Relaxed surfaces of MgSe2Tl2 (R-3m)

Miller indices refer to the conventional cell with roughly a = 4.1 Å, c = 28.2 Å. A slab's termination, or an adsorbate's site, needn't be the most stable one. Unless it was free, the lattice is the bulk crystal's, which may come from another functional.

A (0001) slab (2 Mg, 4 Se and 4 Tl atoms), relaxed in r2SCAN+rVV10:
10
Lattice="4.0183 0 0 -2.0091 3.4799 0 0 0 30.9767" pbc="T T F"
Tl 0 0 7.188
Se 2.009 1.16 9.091
Mg 0 2.32 10.589
Se 0 0 12.086
Tl 2.009 1.16 13.976
Tl 0 2.32 17.001
Se 0 0 18.891
Mg 2.009 1.16 20.388
Se 0 2.32 21.886
Tl 0 0 23.788

A (10-17) slab (6 Mg, 12 Se and 12 Tl atoms), relaxed in r2SCAN+rVV10:
30
Lattice="4.0183 0 0 -2.0091 12.7309 0 0 0 30.3332" pbc="T T F"
Tl 2.008 3.23 6.663
Se -0.002 0.921 6.925
Tl -0.002 11.669 7.856
Mg -0.001 1.656 9.339
Se -0.001 4.203 9.278
Tl -0.002 7.183 9.761
Se 2.008 0.645 10.575
Mg 2.008 4.065 11.085
Se 2.006 6.604 11.956
Tl 2.012 9.526 12.554
Tl -0.002 0.479 12.806
Se 0.001 3.508 12.887
Mg -0.001 6.108 13.797
Se 0.001 8.713 14.666
Tl 2.009 2.789 14.968
Tl 0 11.575 15.365
Se 2.008 5.651 15.667
Mg 2.011 8.257 16.537
Se 2.008 10.856 17.446
Tl 0.002 1.154 17.527
Tl -0.002 4.838 17.779
Se 0.003 7.76 18.377
Mg 0.001 10.3 19.248
Se 2.01 0.988 19.758
Tl 2.011 7.181 20.572
Mg 2.01 12.708 20.994
Se 2.01 10.161 21.055
Tl 2.011 2.695 22.478
Se 0.002 0.712 23.408
Tl 0.002 11.134 23.67
